Relaxed structures from a DFT study of these cases:
- a 2-atom Co cluster on bare β-Si3N4(0001)
- a single Co adatom on bare β-Si3N4(0001)
- a 3-atom Co cluster on bare β-Si3N4(0001)
- a 4-atom Co cluster on bare β-Si3N4(0001)
- a 5-atom Co cluster on bare β-Si3N4(0001)
- a 6-atom Co cluster on bare β-Si3N4(0001)

They can include metastable forms and reference structures, such as a clean host or a free molecule. Learned potentials proposed many of the starting structures, and made any amorphous part.

A slab (Co5H18N60Si45, net moment 11 μB), relaxed in r2SCAN+rVV10 with the first 60 atoms held:
128
Lattice="13.1581 0 0 -6.5791 11.3953 0 0 0 25.8" pbc="T T F"
H 10.907 0.976 2
H 6.859 1.36 2
H 1.971 1.461 2
H 4.328 4.775 2
H 0.28 5.159 2
H 8.55 5.26 2
H -2.251 8.573 2
H 6.859 8.957 2
H 1.971 9.058 2
H 4.547 1.866 2.36
H -0.658 2.726 2.36
H 9.269 3.005 2.36
H -2.032 5.664 2.36
H 5.922 6.525 2.36
H 2.69 6.803 2.36
H 4.547 9.463 2.36
H -0.657 10.323 2.36
H -3.889 10.601 2.36
N 8.772 0 3.197
Si 10.487 0.212 3.197
Si 7.731 1.379 3.197
Si 1.52 2.207 3.197
N -0.204 2.392 3.197
N 4.609 2.426 3.197
N 8.752 2.779 3.197
N 2.193 3.798 3.197
Si 3.908 4.011 3.197
Si 1.152 5.177 3.197
Si 8.099 6.006 3.197
N -1.97 6.225 3.197
N 6.376 6.19 3.197
N 2.173 6.577 3.197
N -4.386 7.597 3.197
Si -2.672 7.809 3.197
Si 7.731 8.975 3.197
Si 1.52 9.804 3.197
N -0.204 9.989 3.197
N 4.609 10.023 3.197
N -4.406 10.375 3.197
N 4.386 0 4.649
N 10.985 1.02 4.649
N 1.97 1.372 4.649
N 6.782 1.406 4.649
Si 5.059 1.591 4.649
Si -1.152 2.42 4.649
Si 9.251 3.586 4.649
N -2.193 3.798 4.649
N 4.406 4.818 4.649
N 0.203 5.205 4.649
N 8.549 5.171 4.649
Si -1.52 5.39 4.649
Si 5.427 6.218 4.649
Si 2.672 7.384 4.649
N 4.386 7.597 4.649
N -2.173 8.617 4.649
N 1.97 8.969 4.649
N 6.782 9.003 4.649
Si 5.059 9.188 4.649
Si -1.152 10.017 4.649
Si -3.908 11.183 4.649
Si 10.5 0.189 6.083
Si 7.732 1.389 6.085
Si 1.474 2.206 6.078
N -0.25 2.37 6.12
N 4.64 2.42 6.097
N 8.727 2.817 6.114
N 2.16 3.796 6.122
Si 3.892 3.967 6.056
Si 1.164 5.212 6.113
Si 8.123 6.024 6.071
N -1.97 6.207 6.1
N 6.4 6.182 6.069
N 2.212 6.587 6.098
N -4.375 7.618 6.128
Si -2.648 7.804 6.113
Si 7.758 9.016 6.072
Si 1.482 9.788 6.117
N -0.233 10 6.101
N 4.647 10.004 6.12
N -4.417 10.433 6.123
N 2.198 11.378 6.148
N 4.345 4.848 7.438
Si 5.442 6.154 7.492
N 4.362 0.074 7.62
N 10.911 1.005 7.57
N 6.788 1.304 7.551
N 1.992 1.46 7.556
Si 9.222 3.595 7.646
N 10.948 3.797 7.598
N 8.553 5.242 7.58
Si -1.518 5.367 7.584
N 0.258 5.387 7.602
Si 2.729 7.383 7.564
N 4.45 7.589 7.626
N -2.179 8.621 7.558
N 1.895 8.903 7.57
N 6.833 8.935 7.551
Si 5.12 9.208 7.635
Si -1.214 10.095 7.569
Si -3.926 11.251 7.649
Si 5.058 1.67 7.662
Si -1.179 2.399 7.653
Co -0.16 7.689 8.296
Si 7.961 1.391 8.776
Si 1.362 2.457 8.787
Si 7.886 6.2 8.813
Si -5.18 9.063 8.802
Si 3.815 11.341 8.806
Si 3.905 4.013 8.908
N -1.899 6.302 8.945
N -0.234 9.867 8.931
N -0.229 2.445 9.027
N 4.631 2.554 9.009
N 8.744 2.773 9.025
N 6.259 6.149 9.04
N 2.484 6.512 9.049
N 4.623 9.967 9.041
N -4.377 10.424 9.043
Si 1.156 5.338 9.207
Si -2.573 7.864 9.205
Si 1.443 9.63 9.202
N 2.184 3.866 9.259
N 8.735 7.601 9.291
N 2.164 11.333 9.269
Co 4.354 6.445 9.638
Co 1.388 7.615 10.33
Co -0.607 6.356 10.373
Co -0.788 8.74 10.397

A slab (Co5H18N60Si45, net moment 7 μB), relaxed in r2SCAN+rVV10 with the first 60 atoms held:
128
Lattice="13.1581 0 0 -6.5791 11.3953 0 0 0 25.8" pbc="T T F"
H 10.907 0.976 2
H 6.859 1.36 2
H 1.971 1.461 2
H 4.328 4.775 2
H 0.28 5.159 2
H 8.55 5.26 2
H -2.251 8.573 2
H 6.859 8.957 2
H 1.971 9.058 2
H 4.547 1.866 2.36
H -0.658 2.726 2.36
H 9.269 3.005 2.36
H -2.032 5.664 2.36
H 5.922 6.525 2.36
H 2.69 6.803 2.36
H 4.547 9.463 2.36
H -0.657 10.323 2.36
H -3.889 10.601 2.36
N 8.772 0 3.197
Si 10.487 0.212 3.197
Si 7.731 1.379 3.197
Si 1.52 2.207 3.197
N -0.204 2.392 3.197
N 4.609 2.426 3.197
N 8.752 2.779 3.197
N 2.193 3.798 3.197
Si 3.908 4.011 3.197
Si 1.152 5.177 3.197
Si 8.099 6.006 3.197
N -1.97 6.225 3.197
N 6.376 6.19 3.197
N 2.173 6.577 3.197
N -4.386 7.597 3.197
Si -2.672 7.809 3.197
Si 7.731 8.975 3.197
Si 1.52 9.804 3.197
N -0.204 9.989 3.197
N 4.609 10.023 3.197
N -4.406 10.375 3.197
N 4.386 0 4.649
N 10.985 1.02 4.649
N 1.97 1.372 4.649
N 6.782 1.406 4.649
Si 5.059 1.591 4.649
Si -1.152 2.42 4.649
Si 9.251 3.586 4.649
N -2.193 3.798 4.649
N 4.406 4.818 4.649
N 0.203 5.205 4.649
N 8.549 5.171 4.649
Si -1.52 5.39 4.649
Si 5.427 6.218 4.649
Si 2.672 7.384 4.649
N 4.386 7.597 4.649
N -2.173 8.617 4.649
N 1.97 8.969 4.649
N 6.782 9.003 4.649
Si 5.059 9.188 4.649
Si -1.152 10.017 4.649
Si -3.908 11.183 4.649
Si 10.493 0.173 6.074
Si 7.728 1.394 6.087
Si 1.486 2.209 6.077
N -0.244 2.362 6.115
N 4.635 2.409 6.102
N 8.733 2.82 6.116
N 2.175 3.791 6.111
Si 3.903 3.962 6.057
Si 1.175 5.21 6.103
Si 8.113 6.027 6.07
N -1.978 6.213 6.085
N 6.392 6.185 6.071
N 2.202 6.601 6.103
N -4.375 7.615 6.121
Si -2.648 7.815 6.125
Si 7.757 9.013 6.074
Si 1.475 9.792 6.121
N -0.244 9.984 6.115
N 4.662 10.003 6.124
N -4.428 10.438 6.126
N 2.193 11.392 6.136
N 4.347 4.846 7.442
N 0.255 5.277 7.549
Si -1.481 5.394 7.525
Si 5.433 6.162 7.497
N 4.351 0.049 7.609
N 10.928 0.982 7.566
N 6.794 1.343 7.562
N 1.92 1.452 7.587
Si -1.196 2.369 7.59
Si 9.193 3.604 7.643
N 10.949 3.787 7.622
N 8.522 5.234 7.578
Si 2.695 7.431 7.561
N 4.435 7.591 7.639
N -2.204 8.583 7.6
N 6.849 8.912 7.559
N 1.976 8.989 7.566
Si 5.135 9.2 7.646
Si -1.212 10.041 7.607
Si 5.047 1.645 7.668
Si -3.937 11.242 7.664
Si 7.973 1.386 8.786
Si 1.355 2.495 8.803
Si 7.88 6.207 8.823
Si -5.144 9.044 8.805
Si 3.827 11.315 8.807
Si 3.885 4.02 8.908
N -0.282 2.548 9.041
N 4.562 2.535 8.997
N 8.776 2.769 9.037
N -2.038 6.068 8.988
N 6.247 6.167 9.046
N 2.42 6.551 9.036
N -0.24 10.037 8.988
Si 1.412 9.651 9.146
N 4.679 9.974 9.06
N -4.406 10.438 9.062
Si 1.091 5.374 9.155
Si -2.493 7.741 9.166
N 2.152 3.905 9.264
N 8.772 7.582 9.303
N 2.188 11.341 9.273
Co 4.298 6.474 9.616
Co -1.362 4.152 9.694
Co -0.589 6.429 10.228
Co -0.717 8.776 10.322
Co 1.392 7.675 10.356

A slab (Co5H18N60Si45, net moment 11 μB), relaxed in r2SCAN+rVV10 with the first 60 atoms held:
128
Lattice="13.1581 0 0 -6.5791 11.3953 0 0 0 25.8" pbc="T T F"
H 10.907 0.976 2
H 6.859 1.36 2
H 1.971 1.461 2
H 4.328 4.775 2
H 0.28 5.159 2
H 8.55 5.26 2
H -2.251 8.573 2
H 6.859 8.957 2
H 1.971 9.058 2
H 4.547 1.866 2.36
H -0.658 2.726 2.36
H 9.269 3.005 2.36
H -2.032 5.664 2.36
H 5.922 6.525 2.36
H 2.69 6.803 2.36
H 4.547 9.463 2.36
H -0.657 10.323 2.36
H -3.889 10.601 2.36
N 8.772 0 3.197
Si 10.487 0.212 3.197
Si 7.731 1.379 3.197
Si 1.52 2.207 3.197
N -0.204 2.392 3.197
N 4.609 2.426 3.197
N 8.752 2.779 3.197
N 2.193 3.798 3.197
Si 3.908 4.011 3.197
Si 1.152 5.177 3.197
Si 8.099 6.006 3.197
N -1.97 6.225 3.197
N 6.376 6.19 3.197
N 2.173 6.577 3.197
N -4.386 7.597 3.197
Si -2.672 7.809 3.197
Si 7.731 8.975 3.197
Si 1.52 9.804 3.197
N -0.204 9.989 3.197
N 4.609 10.023 3.197
N -4.406 10.375 3.197
N 4.386 0 4.649
N 10.985 1.02 4.649
N 1.97 1.372 4.649
N 6.782 1.406 4.649
Si 5.059 1.591 4.649
Si -1.152 2.42 4.649
Si 9.251 3.586 4.649
N -2.193 3.798 4.649
N 4.406 4.818 4.649
N 0.203 5.205 4.649
N 8.549 5.171 4.649
Si -1.52 5.39 4.649
Si 5.427 6.218 4.649
Si 2.672 7.384 4.649
N 4.386 7.597 4.649
N -2.173 8.617 4.649
N 1.97 8.969 4.649
N 6.782 9.003 4.649
Si 5.059 9.188 4.649
Si -1.152 10.017 4.649
Si -3.908 11.183 4.649
Si 10.49 0.19 6.07
Si 7.729 1.401 6.082
Si 1.487 2.204 6.077
N -0.238 2.36 6.112
N 4.641 2.413 6.1
N 8.724 2.823 6.114
N 2.178 3.791 6.11
Si 3.902 3.964 6.06
Si 1.155 5.186 6.109
Si 8.115 6.026 6.073
N -1.964 6.206 6.106
N 6.388 6.194 6.08
N 2.187 6.587 6.089
N -4.376 7.618 6.134
Si -2.637 7.803 6.123
Si 7.762 9.018 6.073
Si 1.48 9.798 6.104
N -0.235 9.982 6.113
N 4.655 10.01 6.127
N -4.417 10.433 6.125
N 2.193 11.393 6.133
N 10.94 0.994 7.549
N 6.788 1.329 7.549
N 4.35 4.844 7.453
Si 5.432 6.16 7.512
Si 2.693 7.402 7.525
N 1.984 8.975 7.535
N 4.384 0.041 7.625
N 2.006 1.454 7.554
Si -1.164 2.405 7.636
Si 9.223 3.606 7.644
N 10.943 3.775 7.566
N 0.237 5.225 7.569
N 8.527 5.239 7.581
Si -1.509 5.347 7.581
N 4.429 7.602 7.642
N -2.215 8.625 7.582
N 6.835 8.953 7.568
Si 5.125 9.202 7.62
Si -1.185 10.041 7.608
Si 5.05 1.648 7.661
Si -3.907 11.243 7.653
Si 10.391 0.017 8.799
Si 7.943 1.43 8.779
Si 1.353 2.43 8.79
Si 7.887 6.208 8.823
Si -5.141 9.064 8.803
Si 3.881 3.997 8.914
N -0.24 2.389 9.03
N 4.601 2.533 9.005
N 8.755 2.792 9.035
N -2.01 6.154 8.978
N 2.419 6.483 8.965
N -0.192 9.983 9.002
Si 1.109 5.309 9.115
N 6.25 6.189 9.056
Si -2.522 7.763 9.108
Si 1.478 9.662 9.101
N 4.598 9.989 9.07
N -4.383 10.446 9.059
N 2.154 3.853 9.269
N 8.767 7.601 9.294
N 2.175 11.38 9.254
Co 4.305 6.499 9.684
Co 3.439 8.837 10.205
Co -0.654 6.445 10.275
Co 1.456 7.568 10.294
Co -0.702 8.727 10.301

A slab (Co5H18N60Si45, net moment 7 μB), relaxed in r2SCAN+rVV10 with the first 60 atoms held:
128
Lattice="13.1581 0 0 -6.5791 11.3953 0 0 0 25.8" pbc="T T F"
H 10.907 0.976 2
H 6.859 1.36 2
H 1.971 1.461 2
H 4.328 4.775 2
H 0.28 5.159 2
H 8.55 5.26 2
H -2.251 8.573 2
H 6.859 8.957 2
H 1.971 9.058 2
H 4.547 1.866 2.36
H -0.658 2.726 2.36
H 9.269 3.005 2.36
H -2.032 5.664 2.36
H 5.922 6.525 2.36
H 2.69 6.803 2.36
H 4.547 9.463 2.36
H -0.657 10.323 2.36
H -3.889 10.601 2.36
N 8.772 0 3.197
Si 10.487 0.212 3.197
Si 7.731 1.379 3.197
Si 1.52 2.207 3.197
N -0.204 2.392 3.197
N 4.609 2.426 3.197
N 8.752 2.779 3.197
N 2.193 3.798 3.197
Si 3.908 4.011 3.197
Si 1.152 5.177 3.197
Si 8.099 6.006 3.197
N -1.97 6.225 3.197
N 6.376 6.19 3.197
N 2.173 6.577 3.197
N -4.386 7.597 3.197
Si -2.672 7.809 3.197
Si 7.731 8.975 3.197
Si 1.52 9.804 3.197
N -0.204 9.989 3.197
N 4.609 10.023 3.197
N -4.406 10.375 3.197
N 4.386 0 4.649
N 10.985 1.02 4.649
N 1.97 1.372 4.649
N 6.782 1.406 4.649
Si 5.059 1.591 4.649
Si -1.152 2.42 4.649
Si 9.251 3.586 4.649
N -2.193 3.798 4.649
N 4.406 4.818 4.649
N 0.203 5.205 4.649
N 8.549 5.171 4.649
Si -1.52 5.39 4.649
Si 5.427 6.218 4.649
Si 2.672 7.384 4.649
N 4.386 7.597 4.649
N -2.173 8.617 4.649
N 1.97 8.969 4.649
N 6.782 9.003 4.649
Si 5.059 9.188 4.649
Si -1.152 10.017 4.649
Si -3.908 11.183 4.649
Si 10.5 0.189 6.084
Si 7.732 1.389 6.085
Si 1.474 2.205 6.078
N -0.25 2.37 6.12
N 4.641 2.42 6.098
N 8.727 2.818 6.114
N 2.16 3.796 6.122
Si 3.892 3.966 6.056
Si 1.164 5.21 6.112
Si 8.122 6.024 6.072
N -1.97 6.206 6.1
N 6.399 6.182 6.07
N 2.211 6.587 6.098
N -4.375 7.618 6.129
Si -2.648 7.804 6.114
Si 7.758 9.016 6.072
Si 1.482 9.79 6.116
N -0.233 10.001 6.101
N 4.648 10.004 6.12
N -4.416 10.432 6.123
N 2.199 11.379 6.148
N 4.346 4.848 7.438
Si 5.441 6.155 7.493
N 4.364 0.074 7.622
N 10.911 1.006 7.571
N 6.789 1.304 7.551
N 1.994 1.459 7.555
Si 9.22 3.596 7.648
N 10.947 3.799 7.6
N 8.549 5.242 7.582
Si -1.517 5.367 7.584
N 0.258 5.381 7.6
Si 2.728 7.386 7.56
N 4.449 7.59 7.628
N -2.18 8.622 7.559
N 1.899 8.905 7.567
N 6.834 8.934 7.551
Si 5.12 9.208 7.636
Si -1.213 10.094 7.569
Si -3.925 11.25 7.65
Si 5.059 1.67 7.663
Si -1.179 2.4 7.654
Co -0.163 7.689 8.303
Si 7.962 1.39 8.777
Si 1.364 2.456 8.786
Si 7.882 6.201 8.815
Si -5.179 9.062 8.803
Si 3.815 11.341 8.807
Si 3.91 4.015 8.911
N -1.89 6.307 8.944
N -0.231 9.86 8.93
N -0.227 2.447 9.026
N 4.635 2.555 9.009
N 8.744 2.772 9.026
N 6.254 6.152 9.042
N 2.479 6.515 9.049
N 4.624 9.968 9.042
N -4.377 10.423 9.043
Si 1.153 5.33 9.206
Si -2.571 7.865 9.207
Si 1.447 9.627 9.201
N 2.187 3.865 9.257
N 8.736 7.6 9.292
N 2.164 11.332 9.269
Co 4.343 6.451 9.632
Co 1.412 7.604 10.312
Co -0.599 6.353 10.376
Co -0.778 8.733 10.398

A slab (Co5H18N60Si45, net moment 11 μB), relaxed in r2SCAN+rVV10 with the first 60 atoms held:
128
Lattice="13.1581 0 0 -6.5791 11.3953 0 0 0 25.8" pbc="T T F"
H 10.907 0.976 2
H 6.859 1.36 2
H 1.971 1.461 2
H 4.328 4.775 2
H 0.28 5.159 2
H 8.55 5.26 2
H -2.251 8.573 2
H 6.859 8.957 2
H 1.971 9.058 2
H 4.547 1.866 2.36
H -0.658 2.726 2.36
H 9.269 3.005 2.36
H -2.032 5.664 2.36
H 5.922 6.525 2.36
H 2.69 6.803 2.36
H 4.547 9.463 2.36
H -0.657 10.323 2.36
H -3.889 10.601 2.36
N 8.772 0 3.197
Si 10.487 0.212 3.197
Si 7.731 1.379 3.197
Si 1.52 2.207 3.197
N -0.204 2.392 3.197
N 4.609 2.426 3.197
N 8.752 2.779 3.197
N 2.193 3.798 3.197
Si 3.908 4.011 3.197
Si 1.152 5.177 3.197
Si 8.099 6.006 3.197
N -1.97 6.225 3.197
N 6.376 6.19 3.197
N 2.173 6.577 3.197
N -4.386 7.597 3.197
Si -2.672 7.809 3.197
Si 7.731 8.975 3.197
Si 1.52 9.804 3.197
N -0.204 9.989 3.197
N 4.609 10.023 3.197
N -4.406 10.375 3.197
N 4.386 0 4.649
N 10.985 1.02 4.649
N 1.97 1.372 4.649
N 6.782 1.406 4.649
Si 5.059 1.591 4.649
Si -1.152 2.42 4.649
Si 9.251 3.586 4.649
N -2.193 3.798 4.649
N 4.406 4.818 4.649
N 0.203 5.205 4.649
N 8.549 5.171 4.649
Si -1.52 5.39 4.649
Si 5.427 6.218 4.649
Si 2.672 7.384 4.649
N 4.386 7.597 4.649
N -2.173 8.617 4.649
N 1.97 8.969 4.649
N 6.782 9.003 4.649
Si 5.059 9.188 4.649
Si -1.152 10.017 4.649
Si -3.908 11.183 4.649
Si 10.488 0.194 6.072
Si 7.736 1.395 6.111
Si 1.515 2.212 6.08
N -0.218 2.364 6.107
N 4.607 2.391 6.099
N 8.784 2.771 6.077
N 2.203 3.813 6.14
Si 3.941 3.99 6.117
Si 1.185 5.213 6.07
Si 8.048 6.002 6.1
N -1.928 6.208 6.115
N 6.344 6.219 6.095
N 2.159 6.633 6.118
N -4.375 7.585 6.141
Si -2.659 7.782 6.078
Si 7.739 8.987 6.077
Si 1.481 9.801 6.079
N -0.244 9.953 6.122
N 4.654 10.033 6.103
N -4.421 10.403 6.107
N 2.178 11.389 6.131
N 10.894 1.054 7.535
Si 9.271 3.588 7.519
N 8.436 5.119 7.536
N 6.797 8.903 7.537
N 2.037 1.43 7.556
Si 5.05 1.526 7.578
N 6.826 1.52 7.586
Si -1.133 2.373 7.625
N -2.157 3.806 7.619
N 4.474 4.787 7.563
N 0.266 5.165 7.558
Si -1.439 5.383 7.585
Si 5.39 6.289 7.587
Si 2.65 7.446 7.643
N 4.352 7.646 7.567
N -2.202 8.537 7.588
N 1.992 9.06 7.564
Si 5.073 9.212 7.632
Si -3.929 11.177 7.639
N -2.204 11.347 7.589
Si -1.17 9.966 7.659
Co 6.41 3.694 8.27
Si 10.389 0.001 8.778
Si 1.385 2.416 8.78
Si 1.442 5.247 8.802
Si -2.776 7.525 8.823
Si 7.953 8.97 8.78
Si 1.335 10.025 8.808
N 4.687 2.45 8.943
N -0.21 2.412 9.026
N 8.922 2.813 9.004
N -2.032 6.075 9.048
N 6.333 6.272 8.99
N 2.202 6.634 9.041
N 4.63 10.04 9.02
N -4.398 10.339 9.014
N -0.249 9.995 9.055
Si 7.703 1.564 9.224
Si 4.079 4.037 9.205
Si 7.974 5.849 9.158
N 8.751 0.052 9.279
N 2.241 3.812 9.275
N 8.749 7.523 9.274
Co 10.264 4.347 9.701
Co 7.935 3.902 10.288
Co 5.975 2.594 10.402
Co 5.839 5.011 10.38

A slab (Co5H18N60Si45, net moment 7 μB), relaxed in PBEsol with the first 60 atoms held:
128
Lattice="13.1581 0 0 -6.5791 11.3953 0 0 0 25.8" pbc="T T F"
H 10.907 0.976 2
H 6.859 1.36 2
H 1.971 1.461 2
H 4.328 4.775 2
H 0.28 5.159 2
H 8.55 5.26 2
H -2.251 8.573 2
H 6.859 8.957 2
H 1.971 9.058 2
H 4.547 1.866 2.36
H -0.658 2.726 2.36
H 9.269 3.005 2.36
H -2.032 5.664 2.36
H 5.922 6.525 2.36
H 2.69 6.803 2.36
H 4.547 9.463 2.36
H -0.657 10.323 2.36
H -3.889 10.601 2.36
N 8.772 0 3.197
Si 10.487 0.212 3.197
Si 7.731 1.379 3.197
Si 1.52 2.207 3.197
N -0.204 2.392 3.197
N 4.609 2.426 3.197
N 8.752 2.779 3.197
N 2.193 3.798 3.197
Si 3.908 4.011 3.197
Si 1.152 5.177 3.197
Si 8.099 6.006 3.197
N -1.97 6.225 3.197
N 6.376 6.19 3.197
N 2.173 6.577 3.197
N -4.386 7.597 3.197
Si -2.672 7.809 3.197
Si 7.731 8.975 3.197
Si 1.52 9.804 3.197
N -0.204 9.989 3.197
N 4.609 10.023 3.197
N -4.406 10.375 3.197
N 4.386 0 4.649
N 10.985 1.02 4.649
N 1.97 1.372 4.649
N 6.782 1.406 4.649
Si 5.059 1.591 4.649
Si -1.152 2.42 4.649
Si 9.251 3.586 4.649
N -2.193 3.798 4.649
N 4.406 4.818 4.649
N 0.203 5.205 4.649
N 8.549 5.171 4.649
Si -1.52 5.39 4.649
Si 5.427 6.218 4.649
Si 2.672 7.384 4.649
N 4.386 7.597 4.649
N -2.173 8.617 4.649
N 1.97 8.969 4.649
N 6.782 9.003 4.649
Si 5.059 9.188 4.649
Si -1.152 10.017 4.649
Si -3.908 11.183 4.649
Si 10.5 0.179 6.087
Si 7.721 1.394 6.098
Si 1.485 2.203 6.085
N -0.246 2.364 6.123
N 4.632 2.405 6.105
N 8.729 2.821 6.122
N 2.174 3.785 6.117
Si 3.904 3.96 6.061
Si 1.181 5.206 6.095
Si 8.118 6.026 6.082
N -1.984 6.213 6.092
N 6.396 6.194 6.076
N 2.208 6.6 6.106
N -4.373 7.618 6.132
Si -2.648 7.821 6.131
Si 7.75 9.011 6.085
Si 1.479 9.793 6.127
N -0.242 9.985 6.119
N 4.665 10.001 6.137
N -4.429 10.438 6.134
N 2.195 11.393 6.154
N 4.351 4.853 7.431
N 0.263 5.293 7.532
Si -1.472 5.386 7.527
Si 5.439 6.162 7.511
N 4.346 0.057 7.624
N 10.943 0.987 7.584
N 6.776 1.335 7.569
N 1.91 1.442 7.601
Si -1.191 2.388 7.609
N 10.943 3.794 7.627
N 8.521 5.23 7.595
Si 2.687 7.42 7.573
N -2.193 8.583 7.613
N 6.848 8.902 7.58
N 1.973 8.985 7.579
Si -1.213 10.054 7.61
Si 5.028 1.667 7.688
Si 9.187 3.595 7.659
N 4.428 7.59 7.678
Si 5.131 9.208 7.673
Si -3.941 11.232 7.679
Si 7.962 1.373 8.794
Si 1.384 2.52 8.808
Si -5.117 9.023 8.815
Si 3.815 11.32 8.823
Si 7.879 6.203 8.852
N 4.548 2.565 9.016
Si 3.919 4.095 8.958
N -1.979 6.053 9.037
N -0.242 10.046 9.003
N -0.268 2.611 9.059
N 8.777 2.753 9.057
N 6.236 6.184 9.079
N 2.406 6.546 9.07
N 4.668 9.976 9.094
N -4.387 10.427 9.091
Si 1.061 5.34 9.152
Si -2.449 7.75 9.187
Si 1.416 9.642 9.155
N 2.17 3.927 9.289
N -4.347 7.568 9.337
N 2.174 11.326 9.311
Co 4.288 6.449 9.576
Co -1.176 4.267 9.692
Co -0.554 6.473 10.228
Co 1.392 7.636 10.332
Co -0.664 8.779 10.3

A slab (Co5H18N60Si45, net moment 7 μB), relaxed in rev-vdW-DF2 with the first 60 atoms held:
128
Lattice="13.1581 0 0 -6.5791 11.3953 0 0 0 25.8" pbc="T T F"
H 10.907 0.976 2
H 6.859 1.36 2
H 1.971 1.461 2
H 4.328 4.775 2
H 0.28 5.159 2
H 8.55 5.26 2
H -2.251 8.573 2
H 6.859 8.957 2
H 1.971 9.058 2
H 4.547 1.866 2.36
H -0.658 2.726 2.36
H 9.269 3.005 2.36
H -2.032 5.664 2.36
H 5.922 6.525 2.36
H 2.69 6.803 2.36
H 4.547 9.463 2.36
H -0.657 10.323 2.36
H -3.889 10.601 2.36
N 8.772 0 3.197
Si 10.487 0.212 3.197
Si 7.731 1.379 3.197
Si 1.52 2.207 3.197
N -0.204 2.392 3.197
N 4.609 2.426 3.197
N 8.752 2.779 3.197
N 2.193 3.798 3.197
Si 3.908 4.011 3.197
Si 1.152 5.177 3.197
Si 8.099 6.006 3.197
N -1.97 6.225 3.197
N 6.376 6.19 3.197
N 2.173 6.577 3.197
N -4.386 7.597 3.197
Si -2.672 7.809 3.197
Si 7.731 8.975 3.197
Si 1.52 9.804 3.197
N -0.204 9.989 3.197
N 4.609 10.023 3.197
N -4.406 10.375 3.197
N 4.386 0 4.649
N 10.985 1.02 4.649
N 1.97 1.372 4.649
N 6.782 1.406 4.649
Si 5.059 1.591 4.649
Si -1.152 2.42 4.649
Si 9.251 3.586 4.649
N -2.193 3.798 4.649
N 4.406 4.818 4.649
N 0.203 5.205 4.649
N 8.549 5.171 4.649
Si -1.52 5.39 4.649
Si 5.427 6.218 4.649
Si 2.672 7.384 4.649
N 4.386 7.597 4.649
N -2.173 8.617 4.649
N 1.97 8.969 4.649
N 6.782 9.003 4.649
Si 5.059 9.188 4.649
Si -1.152 10.017 4.649
Si -3.908 11.183 4.649
Si 10.499 0.178 6.092
Si 7.722 1.395 6.102
Si 1.487 2.205 6.09
N -0.245 2.363 6.127
N 4.636 2.406 6.113
N 8.732 2.821 6.128
N 2.176 3.789 6.12
Si 3.907 3.964 6.071
Si 1.175 5.207 6.107
Si 8.116 6.025 6.086
N -1.98 6.211 6.099
N 6.391 6.193 6.083
N 2.205 6.603 6.114
N -4.373 7.616 6.137
Si -2.645 7.819 6.138
Si 7.751 9.011 6.09
Si 1.479 9.791 6.133
N -0.243 9.984 6.125
N 4.663 9.999 6.141
N -4.429 10.439 6.139
N 2.194 11.392 6.155
N 4.349 4.846 7.455
Si -1.477 5.389 7.544
Si 5.437 6.158 7.523
N 4.349 0.053 7.633
N 10.931 0.991 7.592
N 6.786 1.336 7.581
N 1.912 1.444 7.609
Si -1.19 2.381 7.616
N 10.946 3.791 7.633
N 8.528 5.236 7.602
N 0.26 5.285 7.556
Si 2.685 7.423 7.583
N -2.194 8.581 7.625
N 6.849 8.908 7.587
N 1.971 8.988 7.592
Si -1.208 10.049 7.624
Si 5.038 1.661 7.697
Si 9.188 3.6 7.666
N 4.427 7.588 7.681
Si 5.132 9.207 7.679
Si -3.941 11.234 7.688
Si 7.951 1.389 8.829
Si 1.38 2.493 8.843
Si 7.888 6.184 8.883
Si -5.144 9.033 8.85
Si 3.833 11.334 8.856
N 4.564 2.55 9.04
Si 3.922 4.075 8.982
N -1.992 6.061 9.047
N -0.241 10.045 9.022
N -0.274 2.583 9.077
N 8.779 2.767 9.074
N 6.241 6.172 9.088
N 2.402 6.553 9.086
N 4.671 9.973 9.107
N -4.391 10.432 9.106
Si 1.069 5.341 9.177
Si -2.467 7.752 9.206
Si 1.421 9.649 9.177
N 2.167 3.912 9.303
N -4.363 7.572 9.35
N 2.182 11.339 9.321
Co 4.284 6.443 9.631
Co -1.217 4.235 9.757
Co -0.552 6.458 10.272
Co -0.697 8.788 10.349
Co 1.407 7.658 10.385
